Relaxed structures: Rb2MgFeH6

In Rb2MgFeH6, a fraction x of the Rb atoms was replaced by Cs. Every composition used one cell of 10 atoms with 2 of these sites, and the atoms and the lattice relaxed.

Rb2MgFeH6 (P-3m1), relaxed in PBEsol (our DFT code):
{"group": "P-3m1", "cell": {"a": 5.969, "c": 4.764}, "sites": [["Fe", "1b", 0, 0, 0.5], ["H", "6i", 0.1305, 0.261, 0.3146], ["Mg", "1a", 0, 0, 0], ["Rb", "2d", "1/3", "2/3", 0.7124]]}

Rb2MgFeH6 (P-3m1), relaxed in r2SCAN (our DFT code):
{"group": "P-3m1", "cell": {"a": 6.008, "c": 4.765}, "sites": [["Fe", "1b", 0, 0, 0.5], ["H", "6i", 0.1296, 0.2593, 0.306], ["Mg", "1a", 0, 0, 0], ["Rb", "2d", "1/3", "2/3", 0.7153]]}

Rb2MgFeH6 (P-3m1), relaxed in SG4 (VASP):
{"group": "P-3m1", "cell": {"a": 5.98, "c": 4.761}, "sites": [["Fe", "1b", 0, 0, 0.5], ["H", "6i", 0.1304, 0.2609, 0.3136], ["Mg", "1a", 0, 0, 0], ["Rb", "2d", "1/3", "2/3", 0.7143]]}

Rb2MgFeH6 (P-3m1), relaxed in LDA (GPAW):
{"group": "P-3m1", "cell": {"a": 5.827, "c": 4.694}, "sites": [["Fe", "1b", 0, 0, 0.5], ["H", "6i", 0.1333, 0.2666, 0.3152], ["Mg", "1a", 0, 0, 0], ["Rb", "2d", "1/3", "2/3", 0.724]]}

Rb2MgFeH6 (P-3m1), relaxed in r2SCAN+rVV10 (our DFT code):
{"group": "P-3m1", "cell": {"a": 5.943, "c": 4.745}, "sites": [["Fe", "1b", 0, 0, 0.5], ["H", "6i", 0.1313, 0.2626, 0.3057], ["Mg", "1a", 0, 0, 0], ["Rb", "2d", "1/3", "2/3", 0.7223]]}

Rb2MgFeH6 (P-3m1), relaxed in AM05 (SIESTA):
{"group": "P-3m1", "cell": {"a": 6.05, "c": 4.79}, "sites": [["Fe", "1b", 0, 0, 0.5], ["H", "6i", 0.1291, 0.2581, 0.3165], ["Mg", "1a", 0, 0, 0], ["Rb", "2d", "1/3", "2/3", 0.7109]]}

CsRbMgFeH6 (P3m1), relaxed in PBEsol (our DFT code):
{"group": "P3m1", "cell": {"a": 6.101, "c": 4.766}, "sites": [["Cs", "1c", "2/3", "1/3", 0.2494], ["Fe", "1a", 0, 0, 0.5079], ["H", "3d", 0.1272, 0.2544, 0.3216], ["H", "3d", 0.2568, 0.1284, 0.6912], ["Mg", "1a", 0, 0, 0.0066], ["Rb", "1b", "1/3", "2/3", 0.6979]]}

CsRbMgFeH6 (P3m1), relaxed in r2SCAN (our DFT code):
{"group": "P3m1", "cell": {"a": 6.17, "c": 4.772}, "sites": [["Cs", "1c", "2/3", "1/3", 0.2509], ["Fe", "1a", 0, 0, 0.5071], ["H", "3d", 0.126, 0.2519, 0.3125], ["H", "3d", 0.2533, 0.1266, 0.6995], ["Mg", "1a", 0, 0, 0.0059], ["Rb", "1b", "1/3", "2/3", 0.7002]]}

CsRbMgFeH6 (P3m1), relaxed in SG4 (VASP):
{"group": "P3m1", "cell": {"a": 6.11, "c": 4.764}, "sites": [["Cs", "1c", "2/3", "1/3", 0.2497], ["Fe", "1a", 0, 0, 0.5074], ["H", "3d", 0.1273, 0.2546, 0.3204], ["H", "3d", 0.2568, 0.1284, 0.6915], ["Mg", "1a", 0, 0, 0.0062], ["Rb", "1b", "1/3", "2/3", 0.701]]}

CsRbMgFeH6 (P3m1), relaxed in LDA (GPAW):
{"group": "P3m1", "cell": {"a": 5.965, "c": 4.697}, "sites": [["Cs", "1c", "2/3", "1/3", 0.2364], ["Fe", "1a", 0, 0, 0.5084], ["H", "3d", 0.1297, 0.2593, 0.3226], ["H", "3d", 0.262, 0.131, 0.6907], ["Mg", "1a", 0, 0, 0.0069], ["Rb", "1b", "1/3", "2/3", 0.7085]]}

CsRbMgFeH6 (P3m1), relaxed in r2SCAN+rVV10 (our DFT code):
{"group": "P3m1", "cell": {"a": 6.099, "c": 4.751}, "sites": [["Cs", "1c", "2/3", "1/3", 0.2448], ["Fe", "1a", 0, 0, 0.5069], ["H", "3d", 0.1276, 0.2553, 0.3121], ["H", "3d", 0.2566, 0.1283, 0.6993], ["Mg", "1a", 0, 0, 0.0057], ["Rb", "1b", "1/3", "2/3", 0.7084]]}

CsRbMgFeH6 (P3m1), relaxed in AM05 (SIESTA):
{"group": "P3m1", "cell": {"a": 6.176, "c": 4.795}, "sites": [["Cs", "1c", "2/3", "1/3", 0.2531], ["Fe", "1a", 0, 0, 0.5076], ["H", "3d", 0.126, 0.252, 0.323], ["H", "3d", 0.2544, 0.1272, 0.6886], ["Mg", "1a", 0, 0, 0.0062], ["Rb", "1b", "1/3", "2/3", 0.6982]]}

Cs2MgFeH6 (P-3m1), relaxed in PBEsol (our DFT code):
{"group": "P-3m1", "cell": {"a": 6.215, "c": 4.76}, "sites": [["Cs", "2d", "1/3", "2/3", 0.7392], ["Fe", "1b", 0, 0, 0.5], ["H", "6i", 0.1258, 0.2515, 0.3154], ["Mg", "1a", 0, 0, 0]]}

Cs2MgFeH6 (P-3m1), relaxed in r2SCAN (our DFT code):
{"group": "P-3m1", "cell": {"a": 6.306, "c": 4.771}, "sites": [["Cs", "2d", "1/3", "2/3", 0.7379], ["Fe", "1b", 0, 0, 0.5], ["H", "6i", 0.1238, 0.2475, 0.3065], ["Mg", "1a", 0, 0, 0]]}

Cs2MgFeH6 (P-3m1), relaxed in SG4 (VASP):
{"group": "P-3m1", "cell": {"a": 6.223, "c": 4.76}, "sites": [["Cs", "2d", "1/3", "2/3", 0.7396], ["Fe", "1b", 0, 0, 0.5], ["H", "6i", 0.1258, 0.2517, 0.3147], ["Mg", "1a", 0, 0, 0]]}

Cs2MgFeH6 (P-3m1), relaxed in LDA (GPAW):
{"group": "P-3m1", "cell": {"a": 6.081, "c": 4.689}, "sites": [["Cs", "2d", "1/3", "2/3", 0.7535], ["Fe", "1b", 0, 0, 0.5], ["H", "6i", 0.1282, 0.2564, 0.3163], ["Mg", "1a", 0, 0, 0]]}
